Relaxed structures: Pm-3m ScPd3(111) on R-3c AlF3(0001)

3 cells of ScPd3(111) on 4 of AlF3(0001), with [1-21] along [1-210]; the film is strained by −1.3% and −1.3% in the plane and +1.1% along its normal. The learned potential PET-MAD placed the film on the substrate, for up to three pairs of terminations. DFT then relaxed up to 6 Å on each side of the interface, with the rest of the substrate held and the rest of the film rigid, and the same atoms of each slab alone.

The interface (36 Al, 108 F, 54 Pd and 18 Sc atoms), relaxed in r2SCAN+rVV10:
216
Lattice="-9.5902 0 0 4.7951 -8.3054 0 0 0 48" pbc="T T F"
F 2.425 -6.735 7.278
F 0.027 -2.582 7.278
Al 2.452 -6.866 8.904
Al 0.054 -2.714 8.904
F -4.001 -6.348 9.556
F -1.356 -5.573 9.626
F -6.399 -2.195 9.556
F -3.754 -1.42 9.626
F 3.098 -8.258 9.664
F 0.938 -6.662 9.672
F -6.295 -5.58 9.705
F 0.7 -4.105 9.664
F -1.46 -2.51 9.672
F -8.692 -1.428 9.705
Al -0.079 -5.516 10.702
Al -2.476 -1.363 10.702
Al -4.809 -5.612 10.806
Al -7.207 -1.459 10.806
F -3.366 -5.192 11.739
F -5.726 -4.38 11.736
F -5.763 -1.04 11.739
F -8.123 -0.228 11.736
F -5.352 -6.941 11.813
F -0.512 -6.894 11.776
F 1.435 -5.284 11.751
F -0.906 -4.34 11.817
F -7.749 -2.789 11.813
F -2.909 -2.741 11.776
F -0.963 -1.131 11.751
F -3.304 -0.188 11.817
Al 0.009 -8.269 12.808
Al 2.387 -4.186 12.817
Al -2.388 -4.117 12.808
Al -0.01 -0.033 12.817
F -3.843 -7.209 13.845
F 2.913 -5.56 13.835
F -1.931 -5.532 13.842
F -6.241 -3.057 13.845
F -4.329 -1.379 13.842
F 0.515 -1.407 13.835
F 3.354 -8.067 13.88
F -1.442 -8.03 13.86
F 0.946 -7.163 13.877
F -3.839 -3.878 13.86
F 0.956 -3.914 13.88
F -1.452 -3.01 13.877
Al -2.398 -6.921 14.904
Al 2.398 -6.921 14.904
Al -4.795 -2.768 14.904
Al 0 -2.768 14.904
F -0.957 -6.649 15.944
F 3.839 -6.649 15.944
F -3.354 -5.809 15.944
F 1.441 -5.809 15.944
F -5.28 -4.153 15.944
F -0.485 -4.153 15.944
F -3.354 -2.496 15.944
F 1.441 -2.496 15.944
F -5.752 -1.657 15.944
F -0.957 -1.657 15.944
F -7.677 0 15.944
F -2.882 0 15.944
Al -4.795 -5.537 16.984
Al 0 -5.537 16.984
Al -7.193 -1.384 16.984
Al -2.398 -1.384 16.984
F -4.311 -6.921 18.024
F 0.484 -6.921 18.024
F -6.236 -5.264 18.024
F -1.441 -5.264 18.024
F -3.839 -4.425 18.024
F 0.957 -4.425 18.024
F -6.708 -2.768 18.024
F -1.913 -2.768 18.024
F -8.634 -1.112 18.024
F -3.839 -1.112 18.024
F -6.236 -0.273 18.024
F -1.441 -0.273 18.024
Al -2.398 -4.153 19.064
Al 2.398 -4.153 19.064
Al -4.795 0 19.064
Al 0 0 19.064
F -3.354 -8.033 20.104
F 1.441 -8.033 20.104
F -0.957 -7.194 20.104
F 3.839 -7.194 20.104
F -2.882 -5.537 20.104
F 1.913 -5.537 20.104
F -5.752 -3.88 20.104
F -0.957 -3.88 20.104
F -3.354 -3.041 20.104
F 1.441 -3.041 20.104
F -5.28 -1.384 20.104
F -0.485 -1.384 20.104
Al -2.398 -6.921 21.144
Al 2.398 -6.921 21.144
Al -4.795 -2.768 21.144
Al 0 -2.768 21.144
F -1.435 -5.775 22.139
F -1.863 -8.297 22.184
F -3.844 -6.663 22.171
F 0.944 -6.638 22.183
F -6.24 -5.793 22.161
F -4.298 -4.171 22.167
F 0.523 -4.131 22.172
F -6.236 -2.476 22.189
F -1.442 -2.521 22.204
F -3.834 -1.686 22.236
F -8.63 -1.633 22.161
F -2.001 -0.011 22.252
Al -4.798 -5.545 23.21
Al -0.002 -5.489 23.186
Al -7.206 -1.354 23.217
Al -2.393 -1.467 23.303
F -5.309 -6.913 24.216
F -0.564 -6.9 24.178
F -1.002 -4.481 24.236
F -5.73 -4.373 24.22
F -8.129 -0.2 24.215
F -3.363 -5.372 24.285
F 1.439 -5.243 24.255
F -2.899 -2.878 24.33
F -7.689 -2.735 24.257
F -5.782 -1.097 24.343
F -0.96 -1.104 24.297
F -3.4 -0.423 24.442
Al -0.068 -8.167 25.219
Al -4.746 -8.231 25.332
Al -7.159 -4.096 25.263
Al -2.438 -4.354 25.396
F 3.272 -7.946 26.227
F 0.955 -7.042 26.2
F 0.609 -1.439 26.194
F 3.004 -5.469 26.291
F 0.986 -3.939 26.332
F -1.389 -3.259 26.266
F -3.909 -7.237 26.443
F -1.722 -5.692 26.426
F -6.238 -3.065 26.41
F -3.83 -4.1 26.509
F -1.037 -8.284 26.636
Al -0.013 -2.728 27.232
Al 2.406 -6.837 27.307
F -1.283 -1.483 27.683
Sc -5.262 -3.838 28.088
Sc -1.191 -6.677 28.183
Pd 1.476 -5.274 29.143
Pd -8.092 -2.541 29.22
Pd -5.74 -1.197 29.25
Pd -3.265 -8.028 29.259
Pd 1.377 -7.975 29.29
Pd -5.703 -6.509 29.288
Pd -3.281 -5.272 29.306
Pd -0.907 -4.019 29.278
Pd -3.33 -2.521 29.318
Sc -0.924 -0.969 29.522
Pd -0.128 -8.003 31.537
Pd -2.468 -6.63 31.509
Sc 2.271 -6.58 31.518
Pd -0.094 -5.256 31.54
Pd -4.899 -5.208 31.548
Pd -7.265 -3.854 31.502
Pd -4.899 -2.485 31.504
Pd -0.091 -2.489 31.538
Pd -4.872 -7.958 31.596
Sc -2.522 -3.869 31.612
Sc -7.265 -1.077 31.572
Pd -2.515 -1.067 31.589
Pd -1.692 -7.995 33.842
Pd 3.103 -7.995 33.842
Sc -4.09 -6.61 33.842
Pd 0.706 -6.61 33.842
Pd -6.487 -5.226 33.842
Pd -1.692 -5.226 33.842
Pd -4.09 -3.842 33.842
Sc 0.705 -3.842 33.842
Pd -6.487 -2.458 33.842
Pd -1.692 -2.458 33.842
Pd -8.885 -1.073 33.842
Sc -4.09 -1.073 33.842
Pd -3.291 -7.995 36.157
Pd 1.505 -7.995 36.157
Pd -5.688 -6.61 36.157
Sc -0.893 -6.61 36.157
Pd -3.29 -5.226 36.157
Pd 1.505 -5.226 36.157
Sc -5.688 -3.842 36.157
Pd -0.893 -3.842 36.157
Pd -8.086 -2.458 36.157
Pd -3.291 -2.458 36.157
Pd -5.688 -1.073 36.157
Sc -0.893 -1.073 36.157
Pd -4.888 -7.997 38.454
Pd -0.094 -7.995 38.454
Pd -2.489 -6.613 38.454
Sc 2.303 -6.613 38.477
Pd -4.889 -5.226 38.454
Pd -0.093 -5.229 38.454
Pd -7.285 -3.844 38.454
Sc -2.492 -3.844 38.477
Pd -4.888 -2.46 38.454
Pd -0.094 -2.458 38.454
Sc -7.287 -1.076 38.477
Pd -2.489 -1.076 38.454
Pd -1.699 -8.014 40.732
Pd 3.094 -7.982 40.733
Sc -4.086 -6.613 40.685
Pd 0.723 -6.612 40.734
Pd -6.494 -5.245 40.732
Pd -1.701 -5.213 40.733
Pd -4.073 -3.844 40.734
Sc 0.709 -3.845 40.685
Pd -1.699 -2.477 40.732
Pd -6.496 -2.445 40.733
Pd -8.868 -1.075 40.734
Sc -4.086 -1.077 40.685

The strained slab of Pm-3m ScPd3(111) alone (54 Pd and 18 Sc atoms), relaxed in r2SCAN+rVV10:
72
Lattice="-9.5902 0 0 4.7951 -8.3054 0 0 0 25.6" pbc="T T F"
Pd -3.281 -8.027 7.055
Pd 1.514 -8.017 7.054
Pd -5.687 -6.637 7.055
Sc -0.887 -6.638 7.13
Pd 1.514 -5.259 7.055
Pd -3.281 -5.248 7.054
Sc -5.682 -3.87 7.13
Pd -0.892 -3.868 7.055
Pd -8.076 -2.48 7.054
Pd -3.281 -2.49 7.055
Pd -5.687 -1.1 7.055
Sc -0.887 -1.101 7.13
Pd -4.881 -8.02 9.338
Pd -0.086 -8.018 9.339
Pd -2.482 -6.635 9.339
Sc 2.312 -6.635 9.323
Pd -0.086 -5.252 9.338
Pd -4.881 -5.25 9.339
Pd -7.277 -3.866 9.339
Sc -2.483 -3.866 9.323
Pd -4.881 -2.483 9.338
Pd -0.086 -2.481 9.339
Sc -7.278 -1.098 9.323
Pd -2.482 -1.098 9.339
Pd -1.68 -8.014 11.643
Pd 3.115 -8.014 11.643
Sc -4.078 -6.63 11.643
Pd 0.718 -6.63 11.643
Pd -6.475 -5.245 11.643
Pd -1.68 -5.245 11.643
Pd -4.078 -3.861 11.643
Sc 0.718 -3.861 11.643
Pd -6.475 -2.477 11.643
Pd -1.68 -2.477 11.643
Pd -8.873 -1.093 11.643
Sc -4.078 -1.093 11.643
Pd -3.278 -8.014 13.957
Pd 1.517 -8.014 13.957
Pd -5.676 -6.63 13.957
Sc -0.881 -6.63 13.957
Pd -3.278 -5.245 13.957
Pd 1.517 -5.245 13.957
Sc -5.676 -3.861 13.957
Pd -0.881 -3.861 13.957
Pd -8.074 -2.477 13.957
Pd -3.278 -2.477 13.957
Pd -5.676 -1.093 13.957
Sc -0.881 -1.093 13.957
Pd -4.876 -8.016 16.255
Pd -0.082 -8.014 16.254
Pd -2.477 -6.632 16.255
Sc 2.315 -6.632 16.277
Pd -4.877 -5.246 16.254
Pd -0.081 -5.248 16.255
Pd -7.272 -3.864 16.255
Sc -2.48 -3.864 16.277
Pd -4.876 -2.479 16.255
Pd -0.081 -2.477 16.254
Sc -7.275 -1.095 16.277
Pd -2.477 -1.095 16.255
Pd -1.687 -8.033 18.532
Pd 3.106 -8.001 18.533
Sc -4.074 -6.633 18.485
Pd 0.735 -6.631 18.534
Pd -6.482 -5.264 18.532
Pd -1.689 -5.232 18.533
Pd -4.061 -3.863 18.534
Sc 0.721 -3.864 18.485
Pd -6.484 -2.464 18.533
Pd -1.687 -2.496 18.532
Pd -8.856 -1.095 18.534
Sc -4.074 -1.096 18.485

The interface (36 Al, 108 F, 54 Pd and 18 Sc atoms), relaxed in r2SCAN+rVV10:
216
Lattice="-9.5902 0 0 4.7951 -8.3054 0 0 0 46.08" pbc="T T F"
F -2.363 -6.904 6.823
F -4.76 -2.751 6.823
F 2.723 -6.011 7.032
F 0.325 -1.858 7.032
F 1.335 -8.228 7.42
F -1.063 -4.075 7.42
Al 2.224 -7.052 8.207
Al -0.174 -2.899 8.207
Al -2.379 -6.89 8.433
Al -4.777 -2.737 8.433
F -3.902 -6.656 9.236
F -4.333 -4.217 9.224
F -6.3 -2.504 9.236
F -6.731 -0.065 9.224
F 2.954 -8.279 9.348
F 0.884 -6.622 9.319
F 0.557 -4.127 9.348
F -1.514 -2.469 9.319
F 3.282 -5.855 9.408
F -1.46 -5.789 9.381
F 0.885 -1.702 9.408
F -3.857 -1.637 9.381
Al -4.873 -5.567 10.361
Al 0.04 -5.494 10.386
Al -7.271 -1.414 10.361
Al -2.357 -1.341 10.386
F -5.273 -6.929 11.44
F -0.502 -6.91 11.403
F -3.378 -5.261 11.373
F 1.463 -5.271 11.439
F -5.736 -4.387 11.408
F -0.949 -4.408 11.425
F -7.67 -2.777 11.44
F -2.899 -2.757 11.403
F -5.776 -1.108 11.373
F -0.934 -1.119 11.439
F -3.347 -0.256 11.425
F -8.133 -0.234 11.408
Al -0.01 -8.302 12.45
Al -7.184 -4.154 12.473
Al -2.408 -4.149 12.45
Al -9.582 -0.001 12.473
F -1.441 -8.033 13.504
F 3.354 -8.033 13.504
F -3.839 -7.194 13.504
F 0.956 -7.194 13.504
F -1.913 -5.537 13.504
F 2.882 -5.537 13.504
F -3.839 -3.88 13.504
F 0.956 -3.88 13.504
F -6.236 -3.041 13.504
F -1.441 -3.041 13.504
F -4.311 -1.384 13.504
F 0.484 -1.384 13.504
Al -2.398 -6.921 14.544
Al 2.398 -6.921 14.544
Al -4.795 -2.768 14.544
Al 0 -2.768 14.544
F -0.957 -6.649 15.584
F 3.839 -6.649 15.584
F -3.354 -5.809 15.584
F 1.441 -5.809 15.584
F -5.28 -4.153 15.584
F -0.485 -4.153 15.584
F -3.354 -2.496 15.584
F 1.441 -2.496 15.584
F -5.752 -1.657 15.584
F -0.957 -1.657 15.584
F -7.677 0 15.584
F -2.882 0 15.584
Al -4.795 -5.537 16.624
Al 0 -5.537 16.624
Al -7.193 -1.384 16.624
Al -2.398 -1.384 16.624
F -4.311 -6.921 17.664
F 0.484 -6.921 17.664
F -6.236 -5.264 17.664
F -1.441 -5.264 17.664
F -3.839 -4.425 17.664
F 0.957 -4.425 17.664
F -6.708 -2.768 17.664
F -1.913 -2.768 17.664
F -8.634 -1.112 17.664
F -3.839 -1.112 17.664
F -6.236 -0.273 17.664
F -1.441 -0.273 17.664
Al -2.398 -4.153 18.704
Al 2.398 -4.153 18.704
Al -4.795 0 18.704
Al 0 0 18.704
F -3.354 -8.033 19.744
F 1.441 -8.033 19.744
F -0.957 -7.194 19.744
F 3.839 -7.194 19.744
F -2.882 -5.537 19.744
F 1.913 -5.537 19.744
F -5.752 -3.88 19.744
F -0.957 -3.88 19.744
F -3.354 -3.041 19.744
F 1.441 -3.041 19.744
F -5.28 -1.384 19.744
F -0.485 -1.384 19.744
Al -2.408 -6.909 20.801
Al 2.407 -6.932 20.777
Al -4.812 -2.758 20.791
Al 0.014 -2.778 20.78
F 0.972 -6.661 21.83
F -3.886 -6.649 21.811
F -1.41 -5.779 21.8
F 0.549 -4.159 21.837
F -4.429 -4.15 21.836
F -1.425 -2.561 21.828
F -6.238 -2.4 21.831
F -3.797 -1.628 21.751
F -1.818 -0.028 21.766
F -1.984 -8.264 21.908
F 3.308 -5.848 21.899
F 0.922 -1.66 21.862
Al -2.343 -1.387 22.8
Al -4.837 -5.574 22.907
Al 0.051 -5.532 22.867
Al -7.265 -1.364 22.939
F -3.306 -5.198 23.714
F -3.317 -0.162 23.674
F -0.57 -6.931 23.824
F -3.041 -2.744 23.767
F -0.901 -4.42 23.906
F -7.54 -2.825 23.913
F -0.966 -1.185 23.937
F 1.447 -5.325 24.046
F -5.811 -1.054 23.987
F -5.197 -6.93 24.07
F -5.727 -4.509 24.058
F -8.239 -0.397 24.104
Al 0.131 -8.293 24.729
Al -2.39 -4.081 24.74
Al -7.195 -4.135 25.115
Al -0.212 -0.051 25.218
F 2.867 -8.148 25.785
F 0.843 -3.549 25.835
F -2.664 -5.324 25.941
F -1.83 -2.95 25.854
F -4.193 -1.226 25.867
F 0.486 -7.158 25.978
Pd -6.027 -4.28 27.391
Pd -8.347 -0.138 27.396
Sc -3.403 -0.141 27.598
Sc 1.247 -2.904 27.749
Pd 3.777 -6.99 27.768
Sc -3.515 -5.699 27.791
Pd -6.003 -1.583 27.753
Pd -1.162 -7.09 27.886
Pd 1.297 -5.698 27.88
Pd -3.608 -2.966 27.927
Pd -1.081 -1.493 27.885
Pd -1.088 -4.303 27.967
Pd -5.128 -5.621 30.024
Pd 2.095 -4.265 30.035
Pd -7.516 -1.482 30.022
Pd -5.098 -0.15 30.034
Sc -0.29 -0.101 30.031
Pd -2.735 -7.053 30.051
Pd 2.101 -7.066 30.063
Sc -0.308 -5.676 30.133
Pd -2.724 -4.283 30.117
Sc -5.135 -2.89 30.086
Pd -0.306 -2.881 30.119
Pd -2.718 -1.5 30.073
Pd -4.308 -7.044 32.366
Pd 0.487 -7.044 32.366
Pd -1.91 -5.66 32.366
Sc 2.885 -5.66 32.366
Pd -4.308 -4.276 32.366
Pd 0.487 -4.276 32.366
Pd -6.706 -2.892 32.366
Sc -1.91 -2.892 32.366
Pd -4.308 -1.507 32.366
Pd 0.487 -1.507 32.366
Sc -6.706 -0.123 32.366
Pd -1.91 -0.123 32.366
Pd -1.111 -7.044 34.681
Pd 3.684 -7.044 34.681
Sc -3.509 -5.66 34.681
Pd 1.286 -5.66 34.681
Pd -5.906 -4.276 34.681
Pd -1.111 -4.276 34.681
Pd -3.509 -2.892 34.681
Sc 1.286 -2.892 34.681
Pd -5.906 -1.507 34.681
Pd -1.111 -1.507 34.681
Pd -8.304 -0.123 34.681
Sc -3.509 -0.123 34.681
Pd -2.709 -7.045 36.978
Pd 2.086 -7.047 36.978
Pd -5.105 -5.663 36.979
Sc -0.313 -5.663 37.001
Pd -2.709 -4.278 36.978
Pd 2.086 -4.276 36.978
Sc -5.108 -2.894 37.001
Pd -0.31 -2.894 36.979
Pd -7.504 -1.51 36.978
Pd -2.709 -1.508 36.978
Pd -5.105 -0.126 36.979
Sc -0.313 -0.126 37.001
Sc 2.888 -5.663 39.209
Sc -1.907 -2.895 39.209
Sc -6.702 -0.126 39.209
Pd -4.315 -7.063 39.256
Pd 0.478 -7.032 39.257
Pd -1.893 -5.662 39.258
Pd -4.317 -4.263 39.257
Pd 0.48 -4.295 39.256
Pd -6.689 -2.894 39.258
Pd -4.315 -1.526 39.256
Pd 0.478 -1.495 39.257
Pd -1.893 -0.125 39.258
